Relaxed structures: Fm-3m NaCl(100) on Pnma SrZnO2(001)

6 cells of NaCl(100) on 5 of SrZnO2(001), with [001] along [100]; the film is strained by +4.3% and +0.1% in the plane and −0.6% along its normal. The learned potential PET-MAD placed the film on the substrate, for up to three pairs of terminations. DFT then relaxed up to 6 Å on each side of the interface, with the rest of the substrate held and the rest of the film rigid, and the same atoms of each slab alone.

The interface (42 Cl, 42 Na, 80 O, 40 Sr and 40 Zn atoms), relaxed in r2SCAN+rVV10:
244
Lattice="0 5.7911 0 -16.6646 0 0 0 0 53.76" pbc="T T F"
O -14.164 4.408 6.963
O -10.831 4.408 6.963
O -7.499 4.408 6.963
O -4.166 4.408 6.963
O -0.833 4.408 6.963
Zn -15.831 3.937 7.661
Zn -12.498 3.937 7.661
Zn -9.165 3.937 7.661
Zn -5.832 3.937 7.661
Zn -2.499 3.937 7.661
Sr -14.165 0.884 7.916
Sr -10.832 0.884 7.916
Sr -7.499 0.884 7.916
Sr -4.166 0.884 7.916
Sr -0.833 0.884 7.916
O -15.832 2.442 8.962
O -12.499 2.442 8.962
O -9.166 2.442 8.962
O -5.834 2.442 8.962
O -2.501 2.442 8.962
O -15.833 5.423 9.286
O -12.5 5.423 9.286
O -9.167 5.423 9.286
O -5.834 5.423 9.286
O -2.501 5.423 9.286
Sr -14.165 3.903 10.401
Sr -10.832 3.903 10.401
Sr -7.499 3.903 10.401
Sr -4.166 3.903 10.401
Sr -0.833 3.903 10.401
Zn -15.83 1.105 10.524
Zn -12.497 1.105 10.524
Zn -9.165 1.105 10.524
Zn -5.832 1.105 10.524
Zn -2.499 1.105 10.524
O -14.164 1.493 11.5
O -10.831 1.493 11.5
O -7.498 1.493 11.5
O -4.165 1.493 11.5
O -0.832 1.493 11.5
O -15.831 4.286 12.387
O -12.498 4.286 12.387
O -9.165 4.286 12.387
O -5.833 4.286 12.387
O -2.5 4.286 12.387
Sr -15.831 1.783 13.419
Sr -12.498 1.783 13.419
Sr -9.165 1.783 13.419
Sr -5.833 1.783 13.419
Sr -2.5 1.783 13.419
Zn -14.165 4.606 13.405
Zn -10.832 4.606 13.405
Zn -7.499 4.606 13.405
Zn -4.166 4.606 13.405
Zn -0.833 4.606 13.405
O -14.165 0.29 14.674
O -10.832 0.29 14.674
O -7.499 0.29 14.674
O -4.166 0.29 14.674
O -0.833 0.29 14.674
O -14.165 3.185 14.846
O -10.832 3.185 14.846
O -7.499 3.185 14.846
O -4.166 3.185 14.846
O -0.833 3.185 14.846
Zn -14.165 1.711 16.116
Zn -10.832 1.711 16.116
Zn -7.499 1.711 16.116
Zn -4.166 1.711 16.116
Zn -0.833 1.711 16.116
Sr -15.831 4.679 16.101
Sr -12.498 4.679 16.101
Sr -9.165 4.679 16.101
Sr -5.833 4.679 16.101
Sr -2.5 4.679 16.101
O -15.831 1.391 17.133
O -12.498 1.391 17.133
O -9.165 1.391 17.133
O -5.833 1.391 17.133
O -2.5 1.391 17.133
O -14.165 4.4 18.046
O -10.832 4.4 18.046
O -7.499 4.4 18.046
O -4.166 4.4 18.046
O -0.833 4.4 18.046
Sr -14.165 1.112 19.078
Sr -10.832 1.112 19.078
Sr -7.499 1.112 19.078
Sr -4.166 1.112 19.078
Sr -0.833 1.112 19.078
Zn -15.831 4.08 19.064
Zn -12.498 4.08 19.064
Zn -9.165 4.08 19.064
Zn -5.833 4.08 19.064
Zn -2.5 4.08 19.064
O -15.831 2.606 20.333
O -12.498 2.606 20.333
O -9.165 2.606 20.333
O -5.833 2.606 20.333
O -2.5 2.606 20.333
O -15.831 5.501 20.505
O -12.498 5.501 20.505
O -9.165 5.501 20.505
O -5.833 5.501 20.505
O -2.5 5.501 20.505
Zn -15.831 1.185 21.775
Zn -12.498 1.185 21.775
Zn -9.165 1.185 21.775
Zn -5.833 1.185 21.775
Zn -2.5 1.185 21.775
Sr -14.165 4.008 21.76
Sr -10.832 4.008 21.76
Sr -7.499 4.008 21.76
Sr -4.166 4.008 21.76
Sr -0.833 4.008 21.76
O -14.165 1.505 22.792
O -10.832 1.505 22.792
O -7.499 1.505 22.792
O -4.166 1.505 22.792
O -0.833 1.505 22.792
O -2.499 4.365 23.646
O -15.815 4.314 23.675
O -12.486 4.309 23.685
O -9.175 4.309 23.685
O -5.848 4.314 23.677
Zn -4.168 4.663 24.648
Zn -0.83 4.665 24.647
Sr -2.498 1.8 24.737
Zn -10.83 4.632 24.689
Zn -14.154 4.694 24.672
Zn -7.508 4.696 24.675
Sr -15.83 1.839 24.753
Sr -12.503 1.837 24.752
Sr -9.158 1.84 24.753
Sr -5.831 1.839 24.753
O -10.827 0.302 25.946
O -14.205 0.328 26.014
O -7.459 0.33 26.019
O -4.232 0.291 25.977
O -0.766 0.293 25.975
O -4.102 3.242 26.071
O -0.897 3.244 26.068
O -14.083 3.29 26.101
O -7.577 3.293 26.104
O -10.829 3.264 26.246
Sr -15.837 4.607 27.296
Sr -5.824 4.603 27.302
Sr -2.498 4.694 27.269
Zn -10.832 1.686 27.443
Zn -4.139 1.734 27.446
Zn -0.854 1.74 27.446
Sr -12.503 4.77 27.352
Sr -9.159 4.778 27.358
Zn -14.176 1.831 27.47
Zn -7.484 1.836 27.469
O -2.495 1.14 28.165
O -15.872 2.298 28.177
O -5.785 2.287 28.181
O -12.528 1.309 28.253
O -9.133 1.332 28.264
Na -10.789 2.641 30.241
Cl -2.463 3.511 30.192
Cl -13.571 3.578 30.161
Cl -8.03 3.599 30.154
Cl -16.339 5.737 30.188
Cl -5.251 5.729 30.184
Na -13.469 0.646 30.277
Na -2.464 0.59 30.318
Na -8.136 0.658 30.27
Na -16.303 2.861 30.299
Na -5.295 2.855 30.293
Cl -10.807 5.527 30.305
Na -10.795 0.117 33.012
Na -16.344 0.178 32.975
Na -5.244 0.177 32.972
Cl -13.574 0.372 32.996
Cl -8.015 0.377 32.99
Cl -2.462 0.361 33.013
Cl -10.792 3.01 32.984
Cl -16.343 3.091 33.004
Cl -5.247 3.09 33
Na -13.562 3.289 32.965
Na -8.025 3.295 32.964
Na -2.462 3.274 32.977
Cl -16.349 0.271 35.755
Na -13.571 0.271 35.755
Cl -10.794 0.271 35.755
Na -8.016 0.271 35.755
Cl -5.239 0.271 35.755
Na -2.462 0.271 35.755
Na -16.349 3.167 35.755
Cl -13.571 3.167 35.755
Na -10.794 3.167 35.755
Cl -8.016 3.167 35.755
Na -5.239 3.167 35.755
Cl -2.462 3.167 35.755
Na -16.349 0.271 38.514
Cl -13.571 0.271 38.514
Na -10.794 0.271 38.514
Cl -8.016 0.271 38.514
Na -5.239 0.271 38.514
Cl -2.462 0.271 38.514
Cl -16.349 3.167 38.514
Na -13.571 3.167 38.514
Cl -10.794 3.167 38.514
Na -8.016 3.167 38.514
Cl -5.239 3.167 38.514
Na -2.462 3.167 38.514
Cl -16.349 0.271 41.272
Na -13.571 0.271 41.272
Cl -10.794 0.271 41.272
Na -8.016 0.271 41.272
Cl -5.239 0.271 41.272
Na -2.462 0.271 41.272
Na -16.349 3.167 41.272
Cl -13.571 3.167 41.272
Na -10.794 3.167 41.272
Cl -8.016 3.167 41.272
Na -5.239 3.167 41.272
Cl -2.462 3.167 41.272
Cl -13.568 0.27 44.02
Cl -8.013 0.27 44.02
Cl -2.458 0.27 44.02
Cl -16.345 3.165 44.02
Cl -10.79 3.165 44.02
Cl -5.236 3.165 44.02
Na -16.336 0.279 44.05
Na -10.781 0.279 44.05
Na -5.226 0.279 44.05
Na -13.559 3.174 44.05
Na -8.004 3.174 44.05
Na -2.449 3.174 44.05
Na -13.567 0.273 46.738
Na -8.012 0.273 46.738
Na -2.457 0.273 46.738
Na -16.344 3.169 46.738
Na -10.789 3.169 46.738
Na -5.234 3.169 46.738
Cl -16.345 0.27 46.841
Cl -10.79 0.27 46.841
Cl -5.235 0.27 46.841
Cl -13.567 3.166 46.841
Cl -8.012 3.166 46.841
Cl -2.458 3.166 46.841

The strained slab of Fm-3m NaCl(100) alone (42 Cl and 42 Na atoms), relaxed in r2SCAN+rVV10:
84
Lattice="0 5.7911 0 -16.6646 0 0 0 0 30.24" pbc="T T F"
Cl -16.34 0.275 6.794
Cl -10.784 0.283 6.795
Cl -5.228 0.274 6.795
Cl -13.562 3.171 6.794
Cl -8.006 3.169 6.796
Cl -2.452 3.17 6.793
Na -13.563 0.279 6.898
Na -8.003 0.281 6.9
Na -2.451 0.275 6.896
Na -16.338 3.175 6.898
Na -10.785 3.173 6.898
Na -5.23 3.176 6.898
Na -16.34 0.275 9.576
Cl -13.564 0.274 9.612
Na -10.785 0.276 9.572
Cl -8.009 0.273 9.613
Na -5.232 0.275 9.577
Cl -2.454 0.273 9.611
Cl -16.342 3.17 9.612
Na -13.562 3.171 9.576
Cl -10.787 3.176 9.612
Na -8.008 3.171 9.576
Cl -5.231 3.17 9.612
Na -2.454 3.169 9.576
Cl -16.344 0.275 12.362
Na -13.567 0.275 12.362
Cl -10.789 0.275 12.362
Na -8.012 0.275 12.362
Cl -5.234 0.275 12.362
Na -2.457 0.275 12.362
Na -16.344 3.171 12.362
Cl -13.567 3.171 12.362
Na -10.789 3.171 12.362
Cl -8.012 3.171 12.362
Na -5.234 3.171 12.362
Cl -2.457 3.171 12.362
Na -16.344 0.275 15.12
Cl -13.567 0.275 15.12
Na -10.789 0.275 15.12
Cl -8.012 0.275 15.12
Na -5.234 0.275 15.12
Cl -2.457 0.275 15.12
Cl -16.344 3.171 15.12
Na -13.567 3.171 15.12
Cl -10.789 3.171 15.12
Na -8.012 3.171 15.12
Cl -5.234 3.171 15.12
Na -2.457 3.171 15.12
Cl -16.344 0.275 17.878
Na -13.567 0.275 17.878
Cl -10.789 0.275 17.878
Na -8.012 0.275 17.878
Cl -5.234 0.275 17.878
Na -2.457 0.275 17.878
Na -16.344 3.171 17.878
Cl -13.567 3.171 17.878
Na -10.789 3.171 17.878
Cl -8.012 3.171 17.878
Na -5.234 3.171 17.878
Cl -2.457 3.171 17.878
Cl -13.563 0.274 20.626
Cl -8.008 0.274 20.626
Cl -2.454 0.274 20.626
Cl -16.341 3.169 20.626
Cl -10.786 3.169 20.626
Cl -5.231 3.169 20.626
Na -16.331 0.283 20.657
Na -10.777 0.283 20.657
Na -5.222 0.283 20.657
Na -13.554 3.179 20.657
Na -7.999 3.179 20.657
Na -2.444 3.179 20.657
Na -13.562 0.277 23.345
Na -8.007 0.277 23.345
Na -2.452 0.277 23.345
Na -16.339 3.173 23.345
Na -10.785 3.173 23.345
Na -5.23 3.173 23.345
Cl -16.34 0.274 23.447
Cl -10.785 0.274 23.447
Cl -5.23 0.274 23.447
Cl -13.563 3.17 23.447
Cl -8.008 3.17 23.447
Cl -2.453 3.17 23.447
